Relaxed structures: R-3m PtCoO2(01-12) on Fd-3m Ge(110)

4 cells of PtCoO2(01-12) on 3 of Ge(110), with [2-1-10] along [001]; the film is strained by +0.5% and −2.5% in the plane and +1.2% along its normal. The learned potential PET-MAD placed the film on the substrate, for up to three pairs of terminations. DFT then relaxed up to 6 Å on each side of the interface, with the rest of the substrate held and the rest of the film rigid, and the same atoms of each slab alone.

The interface (20 Co, 66 Ge, 6 H, 40 O and 20 Pt atoms), relaxed in r2SCAN+rVV10:
152
Lattice="0 5.658 0 -12.0024 0 0 0 0 48" pbc="T T F"
H -11.991 1.942 7.246
H -7.991 1.942 7.246
H -3.99 1.942 7.246
H -10.001 5.136 7.243
H -6 5.136 7.243
H -1.999 5.136 7.243
Ge -11.999 2.852 8.488
Ge -7.998 2.852 8.488
Ge -3.997 2.852 8.488
Ge -9.998 4.229 8.488
Ge -5.997 4.229 8.488
Ge -1.997 4.229 8.488
Ge -9.998 0.001 10.46
Ge -5.998 0.001 10.46
Ge -1.997 0.001 10.46
Ge -11.998 1.418 10.459
Ge -7.998 1.418 10.459
Ge -3.997 1.418 10.459
Ge -12.001 2.829 12.462
Ge -8 2.829 12.462
Ge -3.999 2.829 12.462
Ge -9.999 4.246 12.462
Ge -5.999 4.246 12.462
Ge -1.998 4.246 12.462
Ge -10.002 0 14.463
Ge -6.001 0 14.463
Ge -2 0 14.463
Ge -8.002 1.415 14.463
Ge -4.001 1.415 14.463
Ge 0 1.415 14.463
Ge -8.002 2.829 16.463
Ge -4.001 2.829 16.463
Ge 0 2.829 16.463
Ge -10.002 4.244 16.463
Ge -6.001 4.244 16.463
Ge -2 4.244 16.463
Ge -10.002 0 18.464
Ge -6.001 0 18.464
Ge -2 0 18.464
Ge -8.002 1.415 18.464
Ge -4.001 1.415 18.464
Ge 0 1.415 18.464
Ge -8.002 2.829 20.464
Ge -4.001 2.829 20.464
Ge 0 2.829 20.464
Ge -10.002 4.244 20.464
Ge -6.001 4.244 20.464
Ge -2 4.244 20.464
Ge -10.002 0 22.464
Ge -6.001 0 22.464
Ge -2 0 22.464
Ge -8.002 1.415 22.464
Ge -4.001 1.415 22.464
Ge 0 1.415 22.464
Ge -11.982 2.847 24.458
Ge -8.002 2.83 24.462
Ge -3.993 2.821 24.476
Ge -5.981 4.224 24.457
Ge -2.001 4.241 24.461
Ge -9.994 4.25 24.476
Ge -1.964 0.107 26.38
Ge -7.966 1.304 26.38
Ge -11.957 1.418 26.44
Ge -5.956 5.651 26.44
Ge -3.994 1.443 26.509
Ge -9.996 5.626 26.509
Ge -7.983 2.868 28.197
Ge -1.982 4.2 28.197
Ge -0.016 2.79 28.443
Ge -4.036 2.951 28.438
Ge -10.037 4.117 28.438
Ge -6.017 4.278 28.442
O -8.091 2.236 30.024
O -2.09 4.829 30.025
O -2.114 1.938 30.164
O -8.115 5.126 30.165
Co -3.22 3.344 30.646
Co -9.222 3.72 30.646
Co -3.192 0.588 30.714
Co -9.194 0.818 30.714
Pt -6.196 2.113 30.776
Pt -0.237 2.069 30.76
Pt -6.238 4.995 30.761
Pt -0.195 4.951 30.776
O -4.3 2 31.33
O -10.305 2.237 31.26
O -4.304 4.826 31.261
O -10.301 5.064 31.331
O -2.66 0.638 32.541
O -8.662 0.767 32.541
O -2.651 3.487 32.565
O -8.652 3.577 32.564
Pt -6.774 0.707 33.12
Pt -0.773 0.699 33.12
Co -3.759 2.072 33.114
Co -9.768 2.174 33.092
Co -3.766 4.889 33.092
Co -9.76 4.992 33.114
Pt -6.778 3.542 33.155
Pt -0.777 3.521 33.155
O -10.877 0.741 33.674
O -4.876 0.665 33.674
O -4.869 3.495 33.679
O -10.87 3.569 33.679
O -9.237 2.121 34.925
O -3.236 2.111 34.936
O -3.236 4.942 34.925
O -9.237 4.952 34.936
Co -10.345 0.703 35.49
Co -4.344 0.703 35.49
Pt -7.345 2.117 35.488
Pt -1.344 2.117 35.488
Co -10.345 3.532 35.49
Co -4.344 3.532 35.49
Pt -7.345 4.946 35.488
Pt -1.344 4.946 35.488
O -11.45 2.117 36.04
O -5.449 2.117 36.04
O -11.45 4.946 36.04
O -5.449 4.946 36.04
O -9.812 0.702 37.291
O -3.81 0.702 37.291
O -9.812 3.531 37.291
O -3.81 3.531 37.291
Pt -7.912 0.701 37.819
Pt -1.911 0.701 37.819
Pt -7.912 3.53 37.819
Pt -1.911 3.53 37.819
Co -10.909 2.116 37.862
Co -4.908 2.116 37.862
Co -10.909 4.945 37.862
Co -4.908 4.945 37.862
O -6.013 0.701 38.401
O -0.012 0.701 38.401
O -6.013 3.53 38.401
O -0.012 3.53 38.401
O -10.386 2.115 39.686
O -4.385 2.115 39.686
O -10.386 4.944 39.686
O -4.385 4.944 39.686
Pt -8.453 2.117 40.148
Pt -2.452 2.117 40.148
Pt -8.453 4.946 40.148
Pt -2.452 4.946 40.148
Co -11.565 0.699 40.2
Co -5.564 0.699 40.2
Co -11.565 3.528 40.2
Co -5.564 3.528 40.2
O -6.603 2.113 40.756
O -0.602 2.113 40.756
O -6.603 4.942 40.756
O -0.602 4.942 40.756

The strained slab of R-3m PtCoO2(01-12) alone (20 Co, 40 O and 20 Pt atoms), relaxed in r2SCAN+rVV10:
80
Lattice="0 5.658 0 -12.0024 0 0 0 0 24" pbc="T T F"
O -8.014 2.116 6.715
O -2.013 2.116 6.715
O -8.014 4.945 6.715
O -2.013 4.945 6.715
Co -9.05 0.702 7.271
Co -3.049 0.702 7.271
Pt -6.159 2.116 7.319
Pt -0.158 2.116 7.319
Co -9.05 3.531 7.271
Co -3.049 3.531 7.271
Pt -6.159 4.945 7.319
Pt -0.158 4.946 7.319
O -10.226 2.116 7.794
O -4.224 2.116 7.794
O -10.226 4.945 7.794
O -4.224 4.945 7.794
O -8.617 0.702 9.083
O -2.615 0.702 9.083
O -8.617 3.531 9.083
O -2.616 3.531 9.083
Co -9.728 2.116 9.614
Co -3.727 2.116 9.614
Co -9.728 4.945 9.614
Co -3.727 4.945 9.614
Pt -6.729 0.702 9.651
Pt -0.728 0.702 9.651
Pt -6.729 3.531 9.651
Pt -0.728 3.531 9.651
O -10.836 0.702 10.187
O -4.835 0.702 10.187
O -10.836 3.531 10.187
O -4.834 3.531 10.187
O -9.203 2.116 11.447
O -3.201 2.116 11.447
O -9.203 4.945 11.447
O -3.201 4.945 11.447
Co -10.309 0.702 12.002
Co -4.308 0.702 12.002
Pt -7.309 2.116 12
Pt -1.308 2.116 12
Co -10.309 3.531 12.002
Co -4.308 3.531 12.002
Pt -7.309 4.945 12
Pt -1.308 4.945 12
O -11.414 2.116 12.552
O -5.413 2.116 12.552
O -11.414 4.945 12.552
O -5.413 4.945 12.552
O -9.776 0.701 13.803
O -3.775 0.701 13.803
O -9.776 3.53 13.803
O -3.775 3.53 13.803
Pt -7.876 0.7 14.331
Pt -1.875 0.7 14.331
Pt -7.876 3.529 14.331
Pt -1.875 3.529 14.331
Co -10.873 2.115 14.374
Co -4.872 2.115 14.374
Co -10.873 4.944 14.374
Co -4.872 4.944 14.374
O -11.979 0.7 14.913
O -5.977 0.7 14.913
O -11.979 3.529 14.913
O -5.977 3.529 14.913
O -10.35 2.114 16.198
O -4.349 2.114 16.198
O -10.35 4.943 16.198
O -4.349 4.943 16.198
Co -11.53 0.697 16.712
Co -5.528 0.697 16.712
Pt -8.417 2.116 16.661
Pt -2.416 2.116 16.661
Co -11.53 3.526 16.712
Co -5.528 3.526 16.712
Pt -8.417 4.945 16.661
Pt -2.416 4.945 16.661
O -6.567 2.112 17.268
O -0.566 2.112 17.268
O -6.567 4.941 17.268
O -0.566 4.941 17.268
